Relaxed crystal structures

BaDyFe4O7 (P1), relaxed in r2SCAN+U+rVV10:
{"group": "P1", "cell": {"a": 6.114, "b": 6.294, "c": 6.303, "alpha": 118.34, "beta": 118.07, "gamma": 91.73}, "sites": [["Ba", "1a", 0, 0, 0], ["Dy", "1a", 0.2587, 0.758, 0.4976], ["Fe", "1a", 0.1242, 0.3584, 0.7444], ["Fe", "1a", 0.6111, 0.8659, 0.2484], ["Fe", "1a", 0.6189, 0.3917, 0.6979], ["Fe", "1a", 0.6468, 0.3583, 0.2367], ["O", "1a", 0.0156, 0.5291, 0.0005], ["O", "1a", 0.0384, 0.4342, 0.4652], ["O", "1a", 0.44, 0.0316, 0.4473], ["O", "1a", 0.5005, 0.488, 0.9789], ["O", "1a", 0.5282, 0.9864, 0.9792], ["O", "1a", 0.5827, 0.5874, 0.5289], ["O", "1a", 0.9984, 0.0007, 0.5664]]}

PbFeO(BO3) (Pnma), relaxed in r2SCAN+U+rVV10:
{"group": "Pnma", "cell": {"a": 6.939, "b": 5.983, "c": 8.367}, "sites": [["Pb", "4c", 0.056, 0.25, 0.3576], ["Fe", "4a", 0, 0, 0], ["B", "4c", 0.219, 0.75, 0.2677], ["O", "4c", 0.8928, 0.25, 0.1156], ["O", "4c", 0.185, 0.25, 0.912], ["O", "8d", 0.1692, 0.55, 0.1966]]}

K2Fe2O(BO3)2 (P321), relaxed in r2SCAN+U+rVV10:
{"group": "P321", "cell": {"a": 8.739, "c": 8.469}, "sites": [["K", "3e", 0.3263, 0, 0], ["K", "3f", 0.3449, 0, 0.5], ["Fe", "2c", 0, 0, 0.2861], ["Fe", "2d", "1/3", "2/3", 0.2317], ["Fe", "2d", "1/3", "2/3", 0.8029], ["B", "6g", 0.6651, 0.9991, 0.2586], ["O", "6g", 0.8403, 0.073, 0.2181], ["O", "6g", 0.5847, 0.0997, 0.2627], ["O", "6g", 0.5673, 0.8225, 0.296], ["O", "1b", 0, 0, 0.5], ["O", "2d", "1/3", "2/3", 0.0173]]}

MgFe2Si4O12 (P-1), relaxed in r2SCAN+U+rVV10:
{"group": "P-1", "cell": {"a": 5.264, "b": 5.273, "c": 9.322, "alpha": 86.05, "beta": 97.59, "gamma": 119.83}, "sites": [["Mg", "1a", 0, 0, 0], ["Fe", "2i", 0.3477, 0.6514, 0], ["Si", "2i", 0.735, 0.0014, 0.297], ["Si", "2i", 0.0719, 0.6649, 0.2975], ["O", "2i", 0.0353, 0.6621, 0.119], ["O", "2i", 0.3571, 0.3317, 0.1066], ["O", "2i", 0.6896, 0.0071, 0.1186], ["O", "2i", 0.9312, 0.8487, 0.3494], ["O", "2i", 0.4173, 0.8171, 0.356], ["O", "2i", 0.9008, 0.3327, 0.3557]]}

CsFe12Si16O48 (C2), relaxed in r2SCAN+U+rVV10:
{"group": "C2", "cell": {"a": 10.57, "b": 18.281, "c": 10.358, "beta": 100.09}, "sites": [["Cs", "2b", 0, 0.0003, 0.5], ["Fe", "2a", 0, 0.0784, 0], ["Fe", "2a", 0, 0.9252, 0], ["Fe", "2a", 0, 0.5769, 0], ["Fe", "2a", 0, 0.4232, 0], ["Fe", "4c", 0.2509, 0.3266, -0.0015], ["Fe", "4c", 0.249, 0.1729, 0.002], ["Fe", "4c", 0.2466, 0.0005, -0.0015], ["Fe", "2a", 0, 0.2515, 0], ["Fe", "2a", 0, 0.7486, 0], ["Si", "4c", 0.9603, 0.1669, 0.2714], ["Si", "4c", 0.9599, 0.8337, 0.271], ["Si", "4c", 0.4612, 0.1648, 0.2751], ["Si", "4c", 0.4603, 0.8354, 0.275], ["Si", "4c", 0.2095, 0.4149, 0.2714], ["Si", "4c", 0.2127, 0.0854, 0.2717], ["Si", "4c", 0.2107, 0.9151, 0.2724], ["Si", "4c", 0.2103, 0.5853, 0.2721], ["O", "4c", 0.9296, 0.1634, 0.1123], ["O", "4c", 0.9319, 0.8381, 0.1114], ["O", "4c", 0.4332, 0.1595, 0.1143], ["O", "4c", 0.4318, 0.8405, 0.1142], ["O", "4c", 0.1808, 0.4092, 0.1117], ["O", "4c", 0.1912, 0.0908, 0.1132], ["O", "4c", 0.1841, 0.9087, 0.1131], ["O", "4c", 0.1815, 0.5907, 0.1122], ["O", "4c", 0.928, 0.9957, 0.0978], ["O", "4c", 0.4284, -0.0001, 0.0921], ["O", "4c", 0.1797, 0.2511, 0.0943], ["O", "4c", 0.1794, 0.7491, 0.0933], ["O", "4c", 0.2148, 0.0002, 0.3185], ["O", "4c", 0.7218, 0, 0.3178], ["O", "4c", 0.4691, 0.2498, 0.3197], ["O", "4c", 0.469, 0.7507, 0.3213], ["O", "4c", 0.0942, 0.1246, 0.3267], ["O", "4c", 0.0931, 0.8761, 0.329], ["O", "4c", 0.596, 0.1245, 0.3308], ["O", "4c", 0.5946, 0.8763, 0.3301], ["O", "4c", 0.3453, 0.3752, 0.3285], ["O", "4c", 0.3465, 0.1249, 0.3334], ["O", "4c", 0.3446, 0.8753, 0.3316], ["O", "4c", 0.3467, 0.6244, 0.3293]]}

CsFeTi2O6 (Immm), relaxed in r2SCAN+U+rVV10:
{"group": "Immm", "cell": {"a": 3.81, "b": 17.09, "c": 8.936}, "sites": [["Cs", "4i", 0, 0, 0.2815], ["Fe", "4h", 0, 0.313, 0.5], ["Ti", "8l", 0, 0.31, 0.1664], ["O", "4g", 0, 0.3771, 0], ["O", "8l", 0, 0.3771, 0.323], ["O", "4g", 0, 0.2213, 0], ["O", "8l", 0, 0.2189, 0.3301]]}

RbFe12Si16O48 (C2), relaxed in r2SCAN+U+rVV10:
{"group": "C2", "cell": {"a": 10.568, "b": 18.271, "c": 10.033, "beta": 98.29}, "sites": [["Rb", "2b", 0, 0.0006, 0.5], ["Fe", "2a", 0, 0.0784, 0], ["Fe", "2a", 0, 0.9251, 0], ["Fe", "2a", 0, 0.5768, 0], ["Fe", "2a", 0, 0.4231, 0], ["Fe", "4c", 0.2507, 0.3266, -0.0007], ["Fe", "4c", 0.2492, 0.1729, 0.0012], ["Fe", "4c", 0.2463, 0.0005, -0.003], ["Fe", "2a", 0, 0.2511, 0], ["Fe", "2a", 0, 0.749, 0], ["Si", "4c", 0.9517, 0.1664, 0.2791], ["Si", "4c", 0.9512, 0.8341, 0.2787], ["Si", "4c", 0.4527, 0.1652, 0.2821], ["Si", "4c", 0.4516, 0.835, 0.2821], ["Si", "4c", 0.2011, 0.415, 0.2799], ["Si", "4c", 0.2044, 0.0854, 0.2781], ["Si", "4c", 0.2023, 0.915, 0.2789], ["Si", "4c", 0.202, 0.585, 0.2806], ["O", "4c", 0.9259, 0.1632, 0.1156], ["O", "4c", 0.9282, 0.8383, 0.1147], ["O", "4c", 0.4298, 0.1597, 0.117], ["O", "4c", 0.4282, 0.8402, 0.117], ["O", "4c", 0.1773, 0.4092, 0.1156], ["O", "4c", 0.1877, 0.0908, 0.1154], ["O", "4c", 0.1805, 0.9088, 0.1154], ["O", "4c", 0.178, 0.5905, 0.1162], ["O", "4c", 0.9257, 0.9957, 0.1012], ["O", "4c", 0.425, -0.0001, 0.0941], ["O", "4c", 0.1768, 0.2507, 0.097], ["O", "4c", 0.1765, 0.7494, 0.096], ["O", "4c", 0.2053, 0.0002, 0.3266], ["O", "4c", 0.7118, 0, 0.328], ["O", "4c", 0.4591, 0.2501, 0.3282], ["O", "4c", 0.4587, 0.7504, 0.3299], ["O", "4c", 0.0839, 0.1239, 0.3353], ["O", "4c", 0.0824, 0.877, 0.3377], ["O", "4c", 0.5857, 0.1249, 0.3397], ["O", "4c", 0.5841, 0.8759, 0.3391], ["O", "4c", 0.3357, 0.376, 0.3385], ["O", "4c", 0.3359, 0.1252, 0.3415], ["O", "4c", 0.3339, 0.875, 0.3398], ["O", "4c", 0.3374, 0.6233, 0.3393]]}

CsFe12Si16O48 (P1), relaxed in r2SCAN+U+rVV10:
{"group": "P1", "cell": {"a": 5.285, "b": 18.281, "c": 13.802, "alpha": 48.5, "beta": 97.67, "gamma": 90.02}, "sites": [["Cs", "1a", 0.0009, 0.7521, 0.4964], ["Fe", "1a", -0.0045, 0.0808, -0.0048], ["Fe", "1a", -0.0039, 0.9283, -0.0049], ["Fe", "1a", 0.0035, 0.42, 0.0051], ["Fe", "1a", 0.0039, 0.5746, 0.0051], ["Fe", "1a", 0.4963, 0.1746, -0.0063], ["Fe", "1a", 0.5015, 0.3223, 0.0058], ["Fe", "1a", 0.5024, 0.6716, 0.0058], ["Fe", "1a", 0.4975, 0.8313, -0.0059], ["Fe", "1a", 0.4985, 0.0038, -0.0055], ["Fe", "1a", 0.5015, 0.4971, 0.0057], ["Fe", "1a", -0.0012, 0.2503, -0.0005], ["Fe", "1a", -0.0001, 0.7506, -0.0003], ["Si", "1a", 0.9213, 0.0314, 0.2703], ["Si", "1a", 0.9225, 0.1959, 0.278], ["Si", "1a", 0.923, 0.5268, 0.2773], ["Si", "1a", 0.9196, 0.6994, 0.2695], ["Si", "1a", 0.4243, 0.9522, 0.2671], ["Si", "1a", 0.4223, 0.2762, 0.2782], ["Si", "1a", 0.423, 0.446, 0.2782], ["Si", "1a", 0.4201, 0.7811, 0.2674], ["Si", "1a", 0.0717, 0.3047, 0.7222], ["Si", "1a", 0.0803, 0.4697, 0.7291], ["Si", "1a", 0.081, 0.8014, 0.7298], ["Si", "1a", 0.0768, 0.9735, 0.7234], ["Si", "1a", 0.5678, 0.2246, 0.7218], ["Si", "1a", 0.5816, 0.549, 0.7324], ["Si", "1a", 0.5818, 0.7192, 0.7325], ["Si", "1a", 0.5757, 0.0544, 0.7218], ["O", "1a", 0.8587, 0.1081, 0.1113], ["O", "1a", 0.8656, 0.2826, 0.1164], ["O", "1a", 0.8663, 0.6016, 0.1158], ["O", "1a", 0.8615, 0.783, 0.11], ["O", "1a", 0.3793, 0.0365, 0.1095], ["O", "1a", 0.3649, 0.3518, 0.1163], ["O", "1a", 0.3657, 0.5322, 0.1163], ["O", "1a", 0.365, 0.8533, 0.1092], ["O", "1a", 0.1343, 0.2225, 0.8829], ["O", "1a", 0.1367, 0.3965, 0.8891], ["O", "1a", 0.1374, 0.7145, 0.8898], ["O", "1a", 0.1346, 0.8956, 0.8846], ["O", "1a", 0.6148, 0.151, 0.8817], ["O", "1a", 0.6377, 0.4648, 0.8918], ["O", "1a", 0.6378, 0.6438, 0.8919], ["O", "1a", 0.6318, 0.9664, 0.8825], ["O", "1a", 0.8508, 0.9489, 0.0938], ["O", "1a", 0.862, 0.4516, 0.097], ["O", "1a", 0.3574, 0.2023, 0.0941], ["O", "1a", 0.3595, 0.7039, 0.0941], ["O", "1a", 0.1453, 0.0452, 0.9013], ["O", "1a", 0.1417, 0.5455, 0.9091], ["O", "1a", 0.6396, 0.2997, 0.9058], ["O", "1a", 0.64, 0.795, 0.9059], ["O", "1a", 0.4371, 0.8418, 0.3167], ["O", "1a", 0.4402, 0.3394, 0.3216], ["O", "1a", 0.9407, 0.0887, 0.3225], ["O", "1a", 0.9392, 0.5904, 0.3204], ["O", "1a", 0.5606, 0.1612, 0.6782], ["O", "1a", 0.5631, 0.6589, 0.6829], ["O", "1a", 0.0594, 0.4128, 0.6773], ["O", "1a", 0.0613, 0.9096, 0.6797], ["O", "1a", 0.1904, 0.961, 0.3257], ["O", "1a", 0.1899, 0.2091, 0.3337], ["O", "1a", 0.191, 0.4582, 0.3332], ["O", "1a", 0.1872, 0.7132, 0.3273], ["O", "1a", 0.6967, 0.9583, 0.331], ["O", "1a", 0.6896, 0.2074, 0.3333], ["O", "1a", 0.6906, 0.4597, 0.333], ["O", "1a", 0.6922, 0.7118, 0.3286], ["O", "1a", 0.7991, 0.2933, 0.6676], ["O", "1a", 0.8143, 0.5416, 0.6727], ["O", "1a", 0.8146, 0.7864, 0.6731], ["O", "1a", 0.8075, 0.0417, 0.6663], ["O", "1a", 0.2976, 0.294, 0.6626], ["O", "1a", 0.3097, 0.5406, 0.6725], ["O", "1a", 0.31, 0.7876, 0.6728], ["O", "1a", 0.3076, 0.0412, 0.6657]]}

CsFe12Si16O48 (C2), relaxed in r2SCAN+U+rVV10:
{"group": "C2", "cell": {"a": 10.572, "b": 18.279, "c": 10.803, "beta": 71.38}, "sites": [["Cs", "2b", 0, 0.2502, 0.5], ["Fe", "2a", 0, 0.0782, 0], ["Fe", "2a", 0, 0.9253, 0], ["Fe", "2a", 0, 0.5768, 0], ["Fe", "2a", 0, 0.4234, 0], ["Fe", "4c", 0.252, 0.3269, -0.0009], ["Fe", "4c", 0.2482, 0.1727, 0.0011], ["Fe", "4c", 0.2474, 0.0004, -0.0007], ["Fe", "2a", 0, 0.2511, 0], ["Fe", "2a", 0, 0.7491, 0], ["Si", "4c", 0.8249, 0.1658, 0.2706], ["Si", "4c", 0.8257, 0.8348, 0.2704], ["Si", "4c", 0.3257, 0.1649, 0.2727], ["Si", "4c", 0.3233, 0.8353, 0.2725], ["Si", "4c", 0.0752, 0.416, 0.2701], ["Si", "4c", 0.0774, 0.0844, 0.2704], ["Si", "4c", 0.0741, 0.9151, 0.2728], ["Si", "4c", 0.0754, 0.5852, 0.2722], ["O", "4c", 0.8738, 0.1633, 0.112], ["O", "4c", 0.8765, 0.8384, 0.1114], ["O", "4c", 0.3768, 0.1598, 0.1132], ["O", "4c", 0.3752, 0.8402, 0.113], ["O", "4c", 0.1252, 0.4093, 0.1111], ["O", "4c", 0.1354, 0.0908, 0.1127], ["O", "4c", 0.1276, 0.9085, 0.1135], ["O", "4c", 0.1253, 0.5908, 0.1123], ["O", "4c", 0.8791, 0.9958, 0.0959], ["O", "4c", 0.3829, -0.0001, 0.0924], ["O", "4c", 0.1329, 0.251, 0.0947], ["O", "4c", 0.1332, 0.7493, 0.0927], ["O", "4c", 0.0596, 0.0001, 0.3171], ["O", "4c", 0.5604, 0.0002, 0.3164], ["O", "4c", 0.3067, 0.25, 0.3189], ["O", "4c", 0.312, 0.7505, 0.3203], ["O", "4c", 0.9346, 0.1267, 0.3253], ["O", "4c", 0.9303, 0.875, 0.3284], ["O", "4c", 0.4318, 0.1253, 0.3295], ["O", "4c", 0.4317, 0.8749, 0.3285], ["O", "4c", 0.1797, 0.3735, 0.3272], ["O", "4c", 0.1803, 0.126, 0.3318], ["O", "4c", 0.18, 0.8748, 0.3304], ["O", "4c", 0.1823, 0.6252, 0.3282]]}

CsFe12Si16O48 (P2), relaxed in r2SCAN+U+rVV10:
{"group": "P2", "cell": {"a": 10.569, "b": 9.142, "c": 10.36, "beta": 100.04}, "sites": [["Cs", "1b", 0, 0.0006, 0.5], ["Fe", "1a", 0, 0.1565, 0], ["Fe", "1a", 0, 0.8502, 0], ["Fe", "1a", 0, 0.5, 0], ["Fe", "1c", 0.5, 0.1539, 0], ["Fe", "1c", 0.5, 0.8465, 0], ["Fe", "1c", 0.5, 0.5001, 0], ["Fe", "2e", 0.2498, 0.3458, 0.0023], ["Fe", "2e", 0.2499, 0.6532, 0.0017], ["Fe", "2e", 0.2464, 0.001, 0.998], ["Si", "2e", 0.9599, 0.3327, 0.2713], ["Si", "2e", 0.9595, 0.6682, 0.2714], ["Si", "2e", 0.461, 0.3309, 0.2748], ["Si", "2e", 0.4601, 0.6699, 0.2743], ["Si", "2e", 0.2129, 0.1706, 0.2714], ["Si", "2e", 0.2108, 0.8301, 0.2721], ["Si", "2e", 0.7097, 0.1706, 0.2723], ["Si", "2e", 0.7089, 0.83, 0.2717], ["O", "2e", 0.9287, 0.3259, 0.1124], ["O", "2e", 0.931, 0.6763, 0.1119], ["O", "2e", 0.4338, 0.3199, 0.114], ["O", "2e", 0.4323, 0.681, 0.1136], ["O", "2e", 0.1913, 0.1813, 0.1129], ["O", "2e", 0.184, 0.8176, 0.1128], ["O", "2e", 0.6812, 0.1816, 0.1125], ["O", "2e", 0.6808, 0.8183, 0.1119], ["O", "2e", 0.9282, 0.9912, 0.098], ["O", "2e", 0.4281, 0.0001, 0.0918], ["O", "2e", 0.18, 0.5002, 0.0961], ["O", "2e", 0.679, 0.5002, 0.0915], ["O", "2e", 0.2155, 0.0003, 0.3184], ["O", "2e", 0.7206, 0.0002, 0.318], ["O", "2e", 0.4688, 0.5005, 0.3191], ["O", "2e", 0.9686, 0.5005, 0.3214], ["O", "2e", 0.094, 0.2484, 0.3264], ["O", "2e", 0.0928, 0.7529, 0.3288], ["O", "2e", 0.5957, 0.2499, 0.3308], ["O", "2e", 0.5942, 0.7519, 0.3301], ["O", "2e", 0.3462, 0.2506, 0.3328], ["O", "2e", 0.3443, 0.7498, 0.3309], ["O", "2e", 0.8464, 0.2481, 0.3297], ["O", "2e", 0.845, 0.7513, 0.329]]}
